Relaxed structures: Fddd InOF(101) on F-43m ZrCoBi(110)

1 cell of InOF(101) on 2 of ZrCoBi(110), with [10-1] along [001]; the film is strained by +4.0% and −0.6% in the plane and −1.8% along its normal. The learned potential PET-MAD placed the film on the substrate, for up to three pairs of terminations. DFT then relaxed up to 6 Å on each side of the interface, with the rest of the substrate held and the rest of the film rigid, and the same atoms of each slab alone.

The interface (22 Bi, 22 Co, 28 F, 28 In, 28 O and 22 Zr atoms), relaxed in r2SCAN+rVV10:
150
Lattice="0 6.1675 0 -8.7221 0 0 0 0 57.6" pbc="T T F"
Bi -4.364 3.041 7.28
Bi -0.003 3.041 7.28
Co -6.545 4.608 7.717
Co -2.184 4.608 7.717
Zr -4.364 6.137 7.653
Zr -0.003 6.137 7.653
Zr -6.542 3.105 9.609
Zr -2.181 3.105 9.609
Co -4.364 1.503 9.654
Co -0.003 1.503 9.654
Bi -6.544 0.031 9.754
Bi -2.183 0.031 9.754
Bi -4.362 3.071 11.836
Bi -0.001 3.071 11.836
Co -6.543 4.622 11.883
Co -2.181 4.622 11.883
Zr -4.361 6.151 11.886
Zr 0 6.151 11.886
Bi -6.542 0 14.03
Bi -2.18 0 14.03
Co -4.361 1.542 14.03
Co 0 1.542 14.03
Zr -6.542 3.084 14.03
Zr -2.18 3.084 14.03
Zr -4.361 0 16.211
Zr 0 0 16.211
Bi -4.361 3.084 16.211
Bi 0 3.084 16.211
Co -6.542 4.626 16.211
Co -2.18 4.626 16.211
Bi -6.542 0 18.391
Bi -2.18 0 18.391
Co -4.361 1.542 18.391
Co 0 1.542 18.391
Zr -6.542 3.084 18.391
Zr -2.18 3.084 18.391
Zr -4.361 0 20.572
Zr 0 0 20.572
Bi -4.361 3.084 20.572
Bi 0 3.084 20.572
Co -6.542 4.626 20.572
Co -2.18 4.626 20.572
Bi -6.542 0 22.753
Bi -2.18 0 22.753
Co -4.361 1.542 22.753
Co 0 1.542 22.753
Zr -6.542 3.084 22.753
Zr -2.18 3.084 22.753
Zr -8.693 0.007 24.937
Zr -4.389 0.011 24.938
Bi -8.713 3.083 24.934
Bi -4.373 3.099 24.908
Co -2.171 4.618 24.905
Co -6.551 4.647 24.952
Bi -2.156 0.004 27.031
Co -4.367 1.552 27.074
Zr -6.529 3.065 27.112
Zr -2.202 3.079 27.061
Co -0.019 1.569 27.174
Bi -6.571 6.157 27.206
Bi -0.033 3.37 29.148
Bi -4.322 3.204 29.18
Co -2.216 4.739 29.24
Zr -4.165 0.1 29.327
Co -6.46 4.579 29.338
Zr -0.562 0.328 29.683
F -2.287 1.398 30.078
F -7.261 0.091 30.348
O -6.48 3.821 31.167
O -4.467 0.338 31.346
F -0.588 0.58 31.8
In -2.605 5.157 31.807
In -4.827 2.394 31.931
In -8.189 2.612 31.922
In -6.079 5.518 32.333
O -6.57 1.396 32.765
O -4.358 4.252 32.824
F -3.05 1.906 33.145
F -7.908 4.864 33.244
O -2.175 5.477 33.935
O -0.097 2.481 33.975
F -5.64 5.838 34.606
In -1.779 1.274 34.733
In -7.065 1.425 34.831
In -3.905 4.385 34.832
F -5.393 2.778 34.876
In -0.517 4.389 34.889
O -0.03 0.191 35.542
O -2.217 3.213 35.563
F -3.3 0.715 36.206
F -7.646 3.8 36.208
O -6.553 1.305 36.871
O -4.379 4.389 36.873
In -8.309 0.19 37.637
In -4.821 0.17 37.647
F -1.117 1.714 37.624
In -6.124 3.263 37.636
In -2.636 3.255 37.636
F -1.108 4.8 37.623
O -4.381 2.129 38.4
O -6.572 5.211 38.398
F -7.661 2.702 39.052
F -3.285 5.787 39.055
O -0.018 0.209 39.72
O -2.192 3.292 39.718
F -5.469 0.619 40.47
In -3.948 2.177 40.484
In -0.46 2.157 40.494
F -5.479 3.701 40.471
In -6.998 5.242 40.483
In -1.763 5.25 40.483
O -2.211 1.031 41.245
O -0.02 4.116 41.247
F -7.646 1.606 41.901
F -3.3 4.689 41.899
O -4.379 2.196 42.566
O -6.553 5.279 42.565
In -6.124 1.07 43.33
In -2.636 1.062 43.33
F -1.108 2.606 43.316
In -4.821 4.144 43.341
In -8.309 4.164 43.331
F -1.117 5.688 43.317
O -6.572 3.018 44.091
O -4.381 6.103 44.094
F -7.661 0.509 44.746
F -3.285 3.593 44.748
O -2.186 1.068 45.42
O -0.028 4.172 45.4
In -1.739 3.027 46.13
In -7.017 3.059 46.135
F -5.501 4.65 46.066
F -5.443 1.51 46.21
In -3.938 6.109 46.197
In -0.452 6.13 46.222
O -0.046 1.92 47.046
O -2.182 4.957 46.952
F -3.235 2.525 47.6
F -7.828 5.451 47.702
O -6.514 3.174 48.11
O -4.365 0.011 48.312
In -4.918 1.99 48.865
In -2.729 4.78 49.001
In -8.176 2.166 49.129
In -6.187 5.055 49.132
F -1.262 3.207 49.371
F -1.44 0.114 49.503
O -6.612 0.891 49.694
O -4.42 3.841 49.76
F -7.509 3.846 50.354

The strained slab of Fddd InOF(101) alone (28 F, 28 In and 28 O atoms), relaxed in r2SCAN+rVV10:
84
Lattice="0 6.1675 0 -8.7221 0 0 0 0 33.6" pbc="T T F"
F -7.49 0.494 6.946
O -4.408 0.509 7.545
O -6.602 3.452 7.603
F -1.455 4.193 7.806
F -1.233 1.094 7.941
In -8.164 2.177 8.165
In -6.172 5.45 8.168
In -2.728 5.715 8.291
In -4.917 2.348 8.445
O -4.353 4.321 8.98
O -6.511 1.162 9.184
F -7.821 5.039 9.59
F -3.215 1.818 9.687
O -0.043 2.414 10.245
O -2.17 5.538 10.337
F -5.418 2.813 11.072
In -3.923 4.394 11.09
In -0.449 4.366 11.068
In -7.009 1.274 11.153
In -1.728 1.302 11.154
F -5.503 5.833 11.21
O -0.013 0.156 11.89
O -2.183 3.258 11.871
F -3.292 0.721 12.525
F -7.638 3.805 12.527
O -6.545 1.311 13.191
O -4.372 4.396 13.192
F -1.11 1.72 13.943
F -1.1 4.806 13.942
In -8.301 0.196 13.956
In -4.813 0.176 13.966
In -6.116 3.269 13.956
In -2.629 3.261 13.956
O -4.373 2.135 14.72
O -6.564 5.217 14.717
F -7.653 2.708 15.372
F -3.277 5.793 15.374
O -0.01 0.215 16.039
O -2.184 3.298 16.037
F -5.461 0.625 16.789
In -3.94 2.183 16.803
In -0.452 2.163 16.813
F -5.471 3.707 16.79
In -6.99 5.248 16.802
In -1.755 5.256 16.802
O -2.204 1.037 17.564
O -0.012 4.122 17.566
F -7.638 1.612 18.221
F -3.292 4.695 18.218
O -4.372 2.202 18.886
O -6.545 5.285 18.884
In -6.116 1.075 19.649
In -2.629 1.068 19.649
F -1.1 2.612 19.636
F -1.11 5.694 19.637
In -8.301 4.17 19.65
In -4.813 4.15 19.66
O -6.564 3.024 20.411
O -4.373 6.109 20.413
F -7.653 0.515 21.065
F -3.277 3.599 21.067
O -2.178 1.074 21.74
O -0.02 4.178 21.719
In -1.732 3.033 22.449
F -5.493 4.656 22.385
F -5.435 1.516 22.529
In -7.009 3.065 22.454
In -3.93 6.115 22.516
In -0.444 6.136 22.542
O -2.175 4.963 23.271
O -0.038 1.926 23.365
F -3.227 2.53 23.919
F -7.82 5.457 24.021
O -6.506 3.18 24.43
O -4.358 0.017 24.631
In -4.91 1.996 25.184
In -2.721 4.786 25.32
In -8.168 2.172 25.448
In -6.179 5.061 25.452
F -1.254 3.213 25.69
F -1.433 0.12 25.822
O -6.604 0.898 26.014
O -4.412 3.847 26.079
F -7.501 3.853 26.673
